Relaxed point defects in MgNiSi2 (P21/m)

Each is one defect in a periodic cell, named by the atoms that it adds and removes. Nearby atoms may have rearranged, and its site needn't be the most stable one. Unless it was free, the lattice is the bulk crystal's, which may come from another functional.

Ga in place of one Mg atom (GaMg15Ni16Si32), relaxed in r2SCAN:
64
Lattice="7.3904 -7.2904 -0.0612 -14.7809 0 0.1224 -6.173 0 -8.7059" pbc="T T T"
Si -15.187 -4.568 -7.969
Si -11.54 -4.578 -7.976
Si -7.844 -4.545 -8.012
Si -4.128 -4.54 -8.028
Si -15.233 -0.918 -7.951
Si -11.518 -0.922 -7.968
Si -7.791 -0.897 -8.031
Si -18.936 -0.887 -7.914
Mg -5.922 -6.376 -6.777
Mg -2.233 -6.377 -6.826
Mg -5.92 -2.754 -6.764
Mg -2.227 -2.733 -6.8
Mg -9.598 -6.378 -6.741
Ga 1.542 -6.374 -6.691
Mg -13.31 -2.712 -6.704
Mg -9.615 -2.727 -6.739
Ni -0.228 -4.679 -5.839
Ni -7.735 -4.538 -5.766
Ni -4.008 -4.544 -5.787
Ni -7.614 -0.782 -5.78
Ni -4.108 -0.815 -5.786
Ni -11.496 -4.648 -5.725
Ni -15.125 -0.926 -5.705
Ni -11.397 -0.919 -5.727
Si -4.013 -6.377 -4.364
Si -5.858 -4.557 -4.354
Si -2.142 -4.568 -4.385
Si -4.015 -2.712 -4.365
Si -7.701 -6.377 -4.342
Si -0.319 -6.377 -4.265
Si 3.39 -6.377 -4.307
Si -9.564 -4.56 -4.325
Si 1.539 -4.548 -4.303
Si -15.08 -2.761 -4.285
Si -11.403 -2.751 -4.305
Si -7.69 -2.701 -4.348
Si -16.955 -0.903 -4.264
Si -13.248 -0.906 -4.293
Si -9.532 -0.895 -4.325
Si -5.852 -0.915 -4.24
Ni -2.138 -2.734 -2.953
Ni -9.508 -6.378 -2.862
Ni -5.843 -6.377 -2.893
Ni -2.179 -6.377 -2.904
Ni 1.548 -6.376 -2.898
Ni -5.837 -2.763 -2.88
Ni -9.527 -2.728 -2.891
Ni -13.226 -2.702 -2.82
Mg -7.65 -4.543 -1.911
Mg -3.949 -4.548 -1.924
Mg -0.255 -4.538 -1.908
Mg -11.34 -0.914 -1.863
Mg -3.932 -0.919 -1.884
Mg -11.322 -4.546 -1.826
Mg -15.038 -0.923 -1.849
Mg -7.645 -0.923 -1.848
Si 5.375 -6.378 -0.751
Si -2.051 -6.377 -0.662
Si 1.67 -6.376 -0.669
Si -2.042 -2.722 -0.684
Si 1.663 -2.717 -0.692
Si -5.777 -6.378 -0.642
Si -9.431 -2.741 -0.622
Si -5.733 -2.747 -0.629

Ga in place of one Ni atom (GaMg16Ni15Si32), relaxed in r2SCAN:
64
Lattice="7.3904 -7.2904 -0.0612 -14.7809 0 0.1224 -6.173 0 -8.7059" pbc="T T T"
Si -15.224 -4.571 -7.951
Si -11.534 -4.553 -7.987
Si -7.838 -4.561 -7.996
Si -4.102 -4.509 -8.018
Si -11.492 -0.959 -7.957
Si -7.833 -0.897 -8.012
Si -18.925 -0.914 -7.926
Si -15.229 -0.907 -7.935
Mg -9.609 -6.379 -6.771
Mg -2.239 -6.379 -6.8
Mg 1.474 -6.379 -6.833
Mg -5.939 -2.763 -6.795
Mg -2.206 -2.722 -6.778
Mg -5.928 -6.379 -6.712
Mg -13.33 -2.705 -6.734
Mg -9.596 -2.746 -6.717
Ni -7.72 -4.571 -5.751
Ni -4.034 -4.56 -5.779
Ni -0.346 -4.536 -5.83
Ni -7.737 -0.932 -5.769
Ni -4.013 -0.945 -5.807
Ni -11.403 -4.523 -5.745
Ni -15.111 -0.896 -5.689
Ni -11.424 -0.908 -5.718
Si -0.394 -6.379 -4.477
Si -11.316 -6.379 -4.406
Si -13.25 -4.47 -4.376
Si -2.17 -4.548 -4.36
Si -5.859 -0.998 -4.437
Si -2.161 -0.922 -4.358
Si -7.712 -6.379 -4.291
Si -4.003 -6.379 -4.325
Si -5.86 -4.555 -4.308
Si -9.551 -4.546 -4.297
Si -15.105 -2.719 -4.253
Si -11.391 -2.724 -4.274
Si -7.715 -2.749 -4.314
Si -4.001 -2.744 -4.336
Si -9.56 -0.92 -4.299
Si -13.25 -0.913 -4.247
Ni -9.579 -6.379 -2.861
Ni -5.838 -6.379 -2.879
Ni -2.107 -6.379 -2.921
Ga 1.569 -6.379 -2.91
Ni -5.841 -2.704 -2.89
Ni -2.147 -2.735 -2.903
Ni -13.232 -2.764 -2.828
Ni -9.538 -2.732 -2.842
Mg -7.643 -4.57 -1.883
Mg -3.945 -4.571 -1.906
Mg -0.34 -4.444 -1.932
Mg -7.731 -1.023 -1.871
Mg -11.248 -4.46 -1.785
Mg -3.857 -1.008 -1.846
Mg -15.034 -0.898 -1.822
Mg -11.336 -0.896 -1.845
Si -1.968 -6.379 -0.683
Si 5.323 -6.379 -0.741
Si -5.751 -2.733 -0.652
Si 1.64 -2.735 -0.713
Si -5.731 -6.379 -0.642
Si -9.429 -2.732 -0.589
Si -2.038 -2.736 -0.65
Si 1.626 -6.379 -0.544

Ga in place of one Si atom (GaMg16Ni16Si31), relaxed in r2SCAN:
64
Lattice="7.3904 -7.2904 -0.0612 -14.7809 0 0.1224 -6.173 0 -8.7059" pbc="T T T"
Si -11.516 -4.567 -7.98
Si -7.803 -4.56 -8.004
Si -4.14 -4.516 -8.009
Si -7.836 -0.916 -8.009
Si -15.226 -4.552 -7.948
Si -11.53 -0.952 -7.948
Si -18.906 -0.901 -7.919
Si -15.193 -0.908 -7.943
Mg -2.252 -6.379 -6.812
Mg 1.465 -6.379 -6.844
Mg -5.915 -2.724 -6.767
Mg -2.229 -2.727 -6.808
Mg -9.607 -6.379 -6.745
Mg -5.892 -6.379 -6.741
Mg -13.305 -2.743 -6.706
Mg -9.619 -2.74 -6.747
Ni -7.724 -4.563 -5.751
Ni -4.024 -4.538 -5.758
Ni -0.341 -4.546 -5.826
Ni -7.731 -0.922 -5.764
Ni -4.02 -0.912 -5.79
Ni -11.41 -4.556 -5.729
Ni -15.114 -0.905 -5.69
Ni -11.414 -0.93 -5.696
Si -0.327 -6.379 -4.403
Si -2.159 -4.553 -4.358
Si -5.86 -0.92 -4.354
Si -2.164 -0.909 -4.36
Si -11.394 -6.379 -4.302
Si -7.708 -6.379 -4.303
Si -4.007 -6.379 -4.342
Si -9.554 -4.559 -4.299
Si -5.861 -4.556 -4.324
Si -13.251 -4.548 -4.292
Si -15.096 -2.729 -4.254
Si -11.397 -2.744 -4.269
Si -7.706 -2.739 -4.315
Si -4.007 -2.724 -4.331
Si -13.251 -0.912 -4.263
Si -9.549 -0.914 -4.297
Ni 1.544 -6.379 -3.04
Ni -9.55 -6.379 -2.854
Ni -5.84 -6.379 -2.887
Ni -2.142 -6.379 -2.923
Ni -9.532 -2.739 -2.855
Ni -5.842 -2.737 -2.887
Ni -2.141 -2.729 -2.916
Ni -13.232 -2.731 -2.826
Mg -0.238 -4.549 -1.962
Mg -7.648 -4.565 -1.866
Mg -3.939 -4.56 -1.896
Mg -7.628 -0.918 -1.901
Mg -3.975 -0.919 -1.9
Mg -11.365 -4.549 -1.839
Mg -15.039 -0.903 -1.805
Mg -11.329 -0.907 -1.834
Si -1.999 -6.379 -0.674
Ga 1.606 -6.379 -0.695
Si 5.319 -6.379 -0.722
Si -2.029 -2.741 -0.666
Si 1.652 -2.723 -0.69
Si -5.734 -6.379 -0.636
Si -9.419 -2.727 -0.605
Si -5.738 -2.745 -0.628

Ge in place of one Mg atom (GeMg15Ni16Si32), relaxed in r2SCAN:
64
Lattice="7.3904 -7.2904 -0.0612 -14.7809 0 0.1224 -6.173 0 -8.7059" pbc="T T T"
Si -15.185 -4.562 -7.966
Si -11.49 -4.557 -7.981
Si -7.84 -4.545 -8.01
Si -4.135 -4.545 -8.029
Si -11.525 -0.919 -7.968
Si -7.793 -0.901 -8.027
Si -18.883 -0.906 -7.921
Si -15.231 -0.918 -7.948
Mg -5.926 -6.377 -6.771
Mg -2.235 -6.377 -6.819
Ge 1.557 -6.376 -6.826
Mg -5.916 -2.746 -6.768
Mg -2.216 -2.744 -6.791
Mg -9.581 -6.376 -6.734
Mg -13.306 -2.719 -6.708
Mg -9.606 -2.719 -6.731
Ni -0.259 -4.643 -5.825
Ni -7.729 -4.538 -5.76
Ni -4.014 -4.546 -5.784
Ni -7.651 -0.823 -5.763
Ni -4.089 -0.825 -5.786
Ni -11.477 -4.636 -5.724
Ni -15.12 -0.925 -5.698
Ni -11.405 -0.917 -5.723
Si -4.018 -6.377 -4.357
Si -2.151 -4.566 -4.378
Si -4.016 -2.713 -4.364
Si -7.701 -6.377 -4.338
Si -0.325 -6.378 -4.285
Si 3.392 -6.377 -4.317
Si -9.561 -4.559 -4.317
Si -5.859 -4.556 -4.345
Si 1.535 -4.552 -4.325
Si -15.084 -2.754 -4.275
Si -11.407 -2.75 -4.303
Si -7.694 -2.711 -4.334
Si -16.952 -0.904 -4.257
Si -13.249 -0.907 -4.284
Si -9.543 -0.897 -4.316
Si -5.857 -0.913 -4.263
Ni -9.506 -6.377 -2.858
Ni -5.849 -6.376 -2.88
Ni -2.179 -6.377 -2.905
Ni 1.546 -6.377 -2.915
Ni -5.84 -2.753 -2.882
Ni -9.533 -2.729 -2.883
Ni -2.142 -2.734 -2.945
Ni -13.23 -2.711 -2.821
Mg -7.651 -4.538 -1.894
Mg -3.946 -4.545 -1.927
Mg -0.26 -4.544 -1.912
Mg -11.337 -0.917 -1.866
Mg -7.65 -0.92 -1.851
Mg -3.939 -0.911 -1.89
Mg -11.329 -4.554 -1.83
Mg -15.041 -0.926 -1.833
Si -2.042 -6.377 -0.661
Si 1.659 -6.377 -0.677
Si 5.353 -6.377 -0.74
Si -2.058 -2.725 -0.678
Si 1.669 -2.724 -0.695
Si -5.757 -6.376 -0.629
Si -9.45 -2.738 -0.616
Si -5.722 -2.739 -0.633

Ge in place of one Ni atom (GeMg16Ni15Si32), relaxed in r2SCAN:
64
Lattice="7.3904 -7.2904 -0.0612 -14.7809 0 0.1224 -6.173 0 -8.7059" pbc="T T T"
Si -11.536 -4.555 -7.98
Si -7.847 -4.561 -7.993
Si -4.094 -4.509 -8.035
Si -11.485 -0.958 -7.974
Si -7.824 -0.895 -8.007
Si -15.215 -4.572 -7.946
Si -18.927 -0.913 -7.918
Si -15.237 -0.907 -7.932
Mg -9.605 -6.379 -6.779
Mg -2.24 -6.379 -6.809
Mg 1.48 -6.379 -6.817
Mg -5.94 -2.779 -6.808
Mg -2.205 -2.722 -6.772
Mg -5.94 -6.379 -6.707
Mg -13.331 -2.689 -6.747
Mg -9.595 -2.745 -6.711
Ni -4.038 -4.57 -5.791
Ni -0.341 -4.537 -5.818
Ni -7.731 -0.931 -5.757
Ni -4.016 -0.945 -5.794
Ni -7.721 -4.574 -5.748
Ni -11.406 -4.523 -5.733
Ni -15.111 -0.894 -5.687
Ni -11.428 -0.898 -5.73
Si -0.423 -6.379 -4.485
Si -11.281 -6.379 -4.419
Si -2.173 -4.545 -4.361
Si -13.248 -4.434 -4.384
Si -5.858 -1.034 -4.445
Si -2.159 -0.927 -4.352
Si -7.712 -6.379 -4.289
Si -4.007 -6.379 -4.325
Si -5.86 -4.562 -4.308
Si -9.549 -4.541 -4.291
Si -7.721 -2.755 -4.309
Si -3.997 -2.754 -4.337
Si -11.388 -2.714 -4.276
Si -9.564 -0.922 -4.3
Si -15.111 -2.713 -4.247
Si -13.25 -0.906 -4.247
Ge 1.58 -6.379 -2.953
Ni -9.573 -6.379 -2.858
Ni -5.839 -6.379 -2.873
Ni -2.112 -6.379 -2.924
Ni -5.84 -2.719 -2.892
Ni -2.15 -2.738 -2.898
Ni -13.23 -2.749 -2.83
Ni -9.54 -2.73 -2.837
Mg -7.644 -4.575 -1.881
Mg -3.944 -4.579 -1.901
Mg -0.343 -4.428 -1.93
Mg -7.733 -1.039 -1.869
Mg -11.241 -4.448 -1.779
Mg -3.85 -1.02 -1.84
Mg -15.034 -0.893 -1.82
Mg -11.334 -0.889 -1.84
Si -1.938 -6.379 -0.69
Si 5.317 -6.379 -0.737
Si -5.751 -2.739 -0.654
Si 1.639 -2.729 -0.715
Si -5.731 -6.379 -0.634
Si 1.581 -6.379 -0.56
Si -9.429 -2.733 -0.581
Si -2.038 -2.735 -0.643

Ge in place of one Si atom (GeMg16Ni16Si31), relaxed in r2SCAN:
64
Lattice="7.3904 -7.2904 -0.0612 -14.7809 0 0.1224 -6.173 0 -8.7059" pbc="T T T"
Si -11.518 -4.553 -7.978
Si -7.821 -4.555 -8.005
Si -4.113 -4.521 -8.011
Si -7.836 -0.908 -8.006
Si -15.227 -4.556 -7.945
Si -18.909 -0.907 -7.918
Si -15.212 -0.91 -7.944
Si -11.503 -0.944 -7.948
Mg -2.221 -6.377 -6.784
Mg 1.471 -6.376 -6.838
Mg -5.921 -2.726 -6.766
Mg -2.213 -2.722 -6.789
Mg -9.611 -6.377 -6.741
Mg -5.91 -6.378 -6.743
Mg -13.312 -2.738 -6.705
Mg -9.602 -2.741 -6.728
Ni -7.717 -4.558 -5.753
Ni -0.333 -4.551 -5.819
Ni -4.025 -4.548 -5.773
Ni -7.723 -0.912 -5.758
Ni -4.021 -0.911 -5.791
Ni -11.411 -4.551 -5.729
Ni -15.107 -0.907 -5.692
Ni -11.415 -0.915 -5.711
Si -0.317 -6.377 -4.384
Si -2.16 -4.552 -4.358
Si -11.39 -6.377 -4.294
Si -7.701 -6.377 -4.307
Si -4.003 -6.376 -4.334
Si -13.247 -4.55 -4.285
Si -9.55 -4.556 -4.302
Si -5.856 -4.551 -4.322
Si -15.091 -2.73 -4.251
Si -11.395 -2.737 -4.275
Si -7.7 -2.733 -4.313
Si -4.004 -2.727 -4.338
Si -13.247 -0.912 -4.261
Si -9.55 -0.911 -4.298
Si -5.856 -0.913 -4.346
Si -16.94 -0.908 -4.24
Ni 1.553 -6.377 -3.004
Ni -9.536 -6.377 -2.857
Ni -5.837 -6.377 -2.885
Ni -2.138 -6.377 -2.917
Ni -9.53 -2.735 -2.856
Ni -5.837 -2.723 -2.886
Ni -2.14 -2.729 -2.917
Ni -13.228 -2.74 -2.824
Mg -0.262 -4.543 -1.957
Mg -11.331 -4.55 -1.85
Mg -7.639 -4.556 -1.872
Mg -3.942 -4.554 -1.903
Mg -7.653 -0.922 -1.896
Mg -3.941 -0.915 -1.912
Mg -15.028 -0.906 -1.811
Mg -11.332 -0.908 -1.841
Si -2.023 -6.377 -0.669
Ge 1.624 -6.379 -0.679
Si 5.351 -6.377 -0.73
Si -2.031 -2.732 -0.666
Si 1.657 -2.732 -0.697
Si -5.726 -6.375 -0.636
Si -9.424 -2.731 -0.605
Si -5.733 -2.731 -0.638

Zn in place of one Mg atom (Mg15Ni16Si32Zn), relaxed in r2SCAN:
64
Lattice="7.3904 -7.2904 -0.0612 -14.7809 0 0.1224 -6.173 0 -8.7059" pbc="T T T"
Si -15.172 -4.573 -7.958
Si -11.584 -4.585 -7.969
Si -7.842 -4.55 -8.014
Si -4.133 -4.546 -8.033
Si -15.232 -0.918 -7.953
Si -11.524 -0.922 -7.972
Si -7.782 -0.895 -8.02
Si -18.974 -0.883 -7.907
Mg -9.627 -6.379 -6.752
Mg -5.926 -6.379 -6.78
Mg -2.218 -6.379 -6.823
Mg -5.926 -2.752 -6.761
Mg -9.621 -2.735 -6.751
Mg -2.231 -2.733 -6.813
Zn 1.513 -6.379 -6.681
Mg -13.316 -2.716 -6.7
Ni -4.013 -4.55 -5.789
Ni -0.263 -4.634 -5.827
Ni -7.737 -4.549 -5.765
Ni -4.089 -0.852 -5.784
Ni -7.654 -0.834 -5.766
Ni -11.48 -4.616 -5.723
Ni -15.127 -0.919 -5.704
Ni -11.403 -0.918 -5.727
Si -4.008 -6.379 -4.359
Si -5.86 -4.559 -4.352
Si -2.148 -4.565 -4.381
Si -4.014 -2.721 -4.358
Si -7.707 -6.379 -4.334
Si -0.312 -6.379 -4.313
Si 3.379 -6.379 -4.347
Si -9.566 -4.562 -4.321
Si 1.533 -4.554 -4.335
Si -15.086 -2.752 -4.277
Si -11.404 -2.747 -4.297
Si -7.695 -2.716 -4.338
Si -16.957 -0.906 -4.26
Si -13.251 -0.909 -4.291
Si -9.539 -0.902 -4.32
Si -5.857 -0.914 -4.274
Ni -9.523 -6.379 -2.864
Ni -5.841 -6.379 -2.903
Ni -2.163 -6.379 -2.915
Ni 1.546 -6.379 -2.913
Ni -5.839 -2.756 -2.884
Ni -9.531 -2.733 -2.883
Ni -2.14 -2.735 -2.944
Ni -13.229 -2.712 -2.823
Mg -7.646 -4.552 -1.903
Mg -3.948 -4.554 -1.915
Mg -0.255 -4.542 -1.916
Mg -11.338 -0.913 -1.853
Mg -7.645 -0.926 -1.855
Mg -3.938 -0.917 -1.893
Mg -11.328 -4.551 -1.832
Mg -15.037 -0.916 -1.841
Si -5.767 -6.379 -0.654
Si -2.052 -6.379 -0.668
Si 1.667 -6.379 -0.678
Si 5.372 -6.379 -0.747
Si -2.041 -2.721 -0.677
Si 1.661 -2.718 -0.693
Si -5.73 -2.75 -0.631
Si -9.431 -2.747 -0.616

Zn in place of one Ni atom (Mg16Ni15Si32Zn), relaxed in r2SCAN:
64
Lattice="7.3904 -7.2904 -0.0612 -14.7809 0 0.1224 -6.173 0 -8.7059" pbc="T T T"
Si -15.227 -4.568 -7.954
Si -11.532 -4.553 -7.989
Si -7.836 -4.559 -7.999
Si -4.111 -4.517 -8.009
Si -7.837 -0.9 -8.015
Si -11.502 -0.951 -7.948
Si -18.922 -0.915 -7.928
Si -15.226 -0.908 -7.938
Mg -9.613 -6.379 -6.76
Mg -2.237 -6.379 -6.798
Mg 1.471 -6.379 -6.843
Mg -5.935 -2.75 -6.784
Mg -2.211 -2.724 -6.786
Mg -5.921 -6.379 -6.724
Mg -13.326 -2.717 -6.723
Mg -9.601 -2.743 -6.725
Ni -7.719 -4.57 -5.753
Ni -4.032 -4.555 -5.773
Ni -0.346 -4.538 -5.835
Ni -7.737 -0.93 -5.774
Ni -4.015 -0.939 -5.81
Ni -11.405 -4.529 -5.749
Ni -15.11 -0.898 -5.692
Ni -11.422 -0.913 -5.712
Si -0.366 -6.379 -4.461
Si -11.348 -6.379 -4.383
Si -13.251 -4.503 -4.358
Si -2.167 -4.549 -4.362
Si -5.86 -0.965 -4.419
Si -2.162 -0.918 -4.363
Si -7.711 -6.379 -4.292
Si -4.002 -6.379 -4.326
Si -5.86 -4.55 -4.31
Si -9.553 -4.549 -4.302
Si -15.101 -2.724 -4.256
Si -11.393 -2.731 -4.274
Si -7.711 -2.744 -4.317
Si -4.003 -2.737 -4.336
Si -9.557 -0.919 -4.3
Si -13.25 -0.917 -4.249
Ni -9.579 -6.379 -2.863
Ni -5.838 -6.379 -2.884
Ni -2.105 -6.379 -2.921
Zn 1.56 -6.379 -2.875
Ni -5.841 -2.696 -2.889
Ni -2.144 -2.734 -2.909
Ni -13.232 -2.772 -2.828
Ni -9.535 -2.734 -2.848
Mg -7.642 -4.565 -1.882
Mg -3.945 -4.565 -1.908
Mg -0.318 -4.476 -1.936
Mg -7.709 -0.992 -1.875
Mg -3.882 -0.98 -1.862
Mg -11.272 -4.488 -1.801
Mg -15.033 -0.903 -1.821
Mg -11.335 -0.903 -1.847
Si -1.989 -6.379 -0.679
Si 5.331 -6.379 -0.742
Si -2.037 -2.736 -0.658
Si 1.644 -2.739 -0.71
Si -5.729 -6.379 -0.646
Si 1.64 -6.379 -0.552
Si -9.428 -2.732 -0.597
Si -5.746 -2.729 -0.648

Zn in place of one Si atom (Mg16Ni16Si31Zn), relaxed in r2SCAN:
64
Lattice="7.3904 -7.2904 -0.0612 -14.7809 0 0.1224 -6.173 0 -8.7059" pbc="T T T"
Si -7.836 -4.56 -8.005
Si -4.129 -4.562 -8.034
Si -11.528 -4.539 -7.988
Si -11.52 -0.901 -7.972
Si -7.805 -0.908 -7.998
Si -15.196 -4.556 -7.936
Si -18.918 -0.924 -7.927
Si -15.227 -0.904 -7.944
Mg -5.926 -6.377 -6.766
Mg -2.215 -6.377 -6.802
Mg 1.525 -6.377 -6.774
Mg -5.927 -2.748 -6.772
Mg -2.206 -2.747 -6.796
Mg -9.659 -6.377 -6.693
Mg -13.318 -2.715 -6.711
Mg -9.597 -2.717 -6.735
Ni -7.724 -4.551 -5.754
Ni -4.022 -4.546 -5.779
Ni -0.332 -4.548 -5.81
Ni -11.414 -4.438 -5.769
Ni -4.024 -1.025 -5.83
Ni -15.115 -0.912 -5.693
Ni -11.413 -0.917 -5.718
Ni -7.722 -0.916 -5.749
Si -4.006 -6.377 -4.353
Si -0.323 -6.377 -4.393
Si -2.156 -4.551 -4.356
Si 1.543 -4.568 -4.393
Zn -11.399 -6.377 -4.282
Si -7.687 -6.377 -4.331
Si -9.557 -4.565 -4.296
Si -5.859 -4.55 -4.332
Si -11.396 -2.727 -4.265
Si -7.702 -2.734 -4.311
Si -4.005 -2.737 -4.326
Si -13.25 -0.913 -4.271
Si -9.547 -0.913 -4.295
Si -5.847 -0.895 -4.332
Si -15.093 -2.729 -4.25
Si -16.947 -0.898 -4.235
Ni -5.835 -6.377 -2.896
Ni -2.138 -6.377 -2.924
Ni 1.424 -6.377 -2.906
Ni -9.528 -2.734 -2.853
Ni -5.84 -2.726 -2.892
Ni -2.138 -2.729 -2.914
Ni -9.404 -6.377 -2.818
Ni -13.231 -2.738 -2.83
Mg -3.946 -0.849 -1.956
Mg -11.336 -4.614 -1.894
Mg -7.62 -4.536 -1.859
Mg -3.945 -4.547 -1.924
Mg -0.268 -4.535 -1.922
Mg -11.335 -0.917 -1.863
Mg -7.659 -0.928 -1.861
Mg -15.01 -0.928 -1.798
Si -2.077 -6.377 -0.661
Si 1.642 -6.377 -0.692
Si 5.381 -6.377 -0.715
Si -5.703 -2.713 -0.651
Si -2.061 -2.726 -0.66
Si 1.687 -2.75 -0.712
Si -5.693 -6.377 -0.642
Si -9.451 -2.738 -0.598

P in place of one Mg atom (Mg15Ni16PSi32), relaxed in r2SCAN:
64
Lattice="7.3904 -7.2904 -0.0612 -14.7809 0 0.1224 -6.173 0 -8.7059" pbc="T T T"
Si -11.543 -4.557 -7.989
Si -7.852 -4.567 -8.007
Si -4.108 -4.568 -8.05
Si -15.256 -0.904 -7.953
Si -11.475 -0.899 -7.998
Si -7.708 -0.925 -7.977
Si -15.202 -4.593 -7.944
Si -19.067 -0.899 -7.865
Mg -5.919 -6.385 -6.79
Mg -2.192 -6.409 -6.792
Mg -9.614 -2.758 -6.751
Mg -2.241 -2.744 -6.83
Mg -9.658 -6.4 -6.749
P -13.328 -5.431 -6.734
Mg -5.922 -2.774 -6.738
Mg -13.311 -2.579 -6.747
Ni -7.727 -4.582 -5.752
Ni -4.022 -4.57 -5.795
Ni -0.318 -4.529 -5.775
Ni -3.988 -0.975 -5.761
Ni -11.466 -4.57 -5.701
Ni -7.763 -0.987 -5.721
Ni -15.121 -0.918 -5.701
Ni -11.402 -0.928 -5.74
Si -3.993 -6.393 -4.364
Si -0.327 -6.43 -4.382
Si 3.393 -6.433 -4.396
Si -2.16 -4.564 -4.361
Si -5.859 -0.934 -4.371
Si -7.7 -6.395 -4.315
Si -9.565 -4.586 -4.311
Si -5.851 -4.574 -4.34
Si 1.525 -4.564 -4.32
Si -7.706 -2.775 -4.291
Si -3.996 -2.76 -4.33
Si -11.4 -2.737 -4.274
Si -13.239 -0.913 -4.284
Si -9.563 -0.942 -4.279
Si -2.151 -0.931 -4.344
Si -15.091 -2.713 -4.227
Ni 1.546 -6.407 -2.978
Ni -9.525 -6.395 -2.85
Ni -5.814 -6.392 -2.901
Ni -2.141 -6.39 -2.931
Ni -9.541 -2.78 -2.853
Ni -5.832 -2.753 -2.893
Ni -2.125 -2.745 -2.907
Ni -13.222 -2.716 -2.819
Mg -3.927 -4.544 -1.956
Mg -7.624 -4.588 -1.887
Mg -0.259 -4.551 -1.902
Mg -7.647 -0.918 -1.886
Mg -3.945 -0.925 -1.903
Mg -11.327 -4.589 -1.839
Mg -15.007 -0.913 -1.789
Mg -11.31 -0.928 -1.844
Si -5.654 -6.411 -0.661
Si -2.072 -6.381 -0.679
Si 1.638 -6.381 -0.716
Si 5.374 -6.427 -0.717
Si 1.712 -2.732 -0.69
Si -9.388 -2.744 -0.598
Si -5.743 -2.715 -0.646
Si -2.065 -2.73 -0.647

P in place of one Ni atom (Mg16Ni15PSi32), relaxed in r2SCAN:
64
Lattice="7.3904 -7.2904 -0.0612 -14.7809 0 0.1224 -6.173 0 -8.7059" pbc="T T T"
Si -4.166 -4.613 -8.081
Si -7.874 -4.559 -7.979
Si -11.482 -4.546 -7.973
Si -11.557 -0.854 -8.02
Si -7.788 -0.895 -8.002
Si -15.178 -4.572 -7.941
Si -18.872 -0.921 -7.912
Si -15.264 -0.908 -7.918
Mg -9.598 -6.379 -6.759
Mg -2.24 -6.379 -6.836
Mg 1.509 -6.379 -6.825
Mg -5.925 -2.804 -6.825
Mg -2.221 -2.76 -6.785
Mg -13.315 -2.663 -6.763
Mg -9.612 -2.708 -6.723
Mg -5.953 -6.379 -6.601
Ni -4.033 -4.595 -5.798
Ni -0.319 -4.542 -5.808
Ni -4.015 -0.952 -5.781
Ni -7.731 -4.585 -5.728
Ni -11.406 -4.516 -5.72
Ni -15.122 -0.883 -5.666
Ni -11.423 -0.873 -5.737
Ni -7.709 -0.926 -5.746
Si -0.374 -6.379 -4.468
Si -11.298 -6.379 -4.421
Si -2.165 -4.543 -4.369
Si -13.235 -4.445 -4.365
Si -5.844 -1.023 -4.426
Si -3.99 -6.379 -4.307
Si -5.854 -4.566 -4.3
Si -9.559 -4.542 -4.281
Si -7.722 -2.768 -4.313
Si -3.992 -2.771 -4.346
Si -15.112 -2.7 -4.252
Si -11.382 -2.697 -4.285
Si -9.556 -0.925 -4.308
Si -2.168 -0.925 -4.342
Si -7.727 -6.379 -4.249
Si -13.244 -0.902 -4.239
P 1.6 -6.379 -3.041
Ni -5.828 -6.379 -2.857
Ni -2.075 -6.379 -2.948
Ni -5.826 -2.73 -2.897
Ni -2.164 -2.725 -2.898
Ni -9.605 -6.379 -2.841
Ni -13.216 -2.738 -2.836
Ni -9.554 -2.742 -2.837
Mg -0.319 -4.33 -2.017
Mg -7.709 -1.138 -1.956
Mg -7.639 -4.581 -1.853
Mg -3.893 -4.596 -1.874
Mg -11.296 -4.482 -1.78
Mg -3.906 -0.986 -1.841
Mg -15.029 -0.887 -1.792
Mg -11.284 -0.872 -1.812
Si -1.597 -6.379 -0.738
Si 5.268 -6.379 -0.718
Si 1.651 -2.746 -0.703
Si -5.697 -6.379 -0.618
Si 1.053 -6.379 -0.602
Si -9.438 -2.742 -0.575
Si -5.739 -2.721 -0.641
Si -2.048 -2.726 -0.636

P in place of one Si atom (Mg16Ni16PSi31), relaxed in r2SCAN:
64
Lattice="7.3904 -7.2904 -0.0612 -14.7809 0 0.1224 -6.173 0 -8.7059" pbc="T T T"
Si -4.12 -4.582 -8.056
Si -7.835 -4.557 -8.005
Si -11.533 -4.545 -7.977
Si -11.51 -0.886 -7.994
Si -7.843 -0.911 -8.004
Si -15.233 -4.556 -7.943
Si -18.923 -0.923 -7.916
Si -15.225 -0.91 -7.944
Mg -5.95 -6.379 -6.755
Mg -2.19 -6.379 -6.761
Mg 1.468 -6.379 -6.827
Mg -5.93 -2.743 -6.77
Mg -2.217 -2.727 -6.787
Mg -9.62 -6.379 -6.735
Mg -13.32 -2.725 -6.709
Mg -9.607 -2.741 -6.725
Ni -7.727 -4.556 -5.753
Ni -4.035 -4.583 -5.815
Ni -0.327 -4.558 -5.812
Ni -11.426 -0.885 -5.754
Ni -7.717 -0.909 -5.751
Ni -4.033 -0.91 -5.788
Ni -11.423 -4.558 -5.727
Ni -15.117 -0.912 -5.691
Si -0.303 -6.379 -4.361
Si 3.379 -6.379 -4.398
Si -2.168 -4.56 -4.37
Si 1.533 -4.561 -4.386
Si -4.009 -2.744 -4.36
Si -0.313 -2.735 -4.37
Si -2.168 -0.913 -4.363
Si -7.709 -6.379 -4.307
Si -4.006 -6.379 -4.332
Si -9.558 -4.555 -4.302
Si -5.859 -4.556 -4.332
Si -11.4 -2.724 -4.299
Si -7.703 -2.733 -4.309
Si -13.249 -0.912 -4.271
Si -9.558 -0.908 -4.309
Si -5.857 -0.907 -4.325
Ni -9.546 -6.379 -2.854
Ni -5.837 -6.379 -2.89
Ni -2.131 -6.379 -2.913
Ni 1.555 -6.379 -2.921
Ni -9.54 -2.727 -2.862
Ni -5.834 -2.724 -2.893
Ni -2.15 -2.741 -2.923
Ni -13.224 -2.744 -2.832
Mg -7.641 -4.553 -1.884
Mg -3.949 -4.555 -1.913
Mg -0.268 -4.552 -1.928
Mg -11.339 -0.912 -1.852
Mg -7.658 -0.916 -1.867
Mg -3.925 -0.907 -1.909
Mg -11.315 -4.561 -1.848
Mg -15.032 -0.915 -1.823
Si -2.051 -6.379 -0.662
P 1.663 -6.379 -0.697
Si 5.369 -6.379 -0.73
Si 1.659 -2.755 -0.711
Si -5.732 -2.713 -0.65
Si -2.04 -2.735 -0.671
Si -5.733 -6.379 -0.644
Si -9.431 -2.732 -0.61
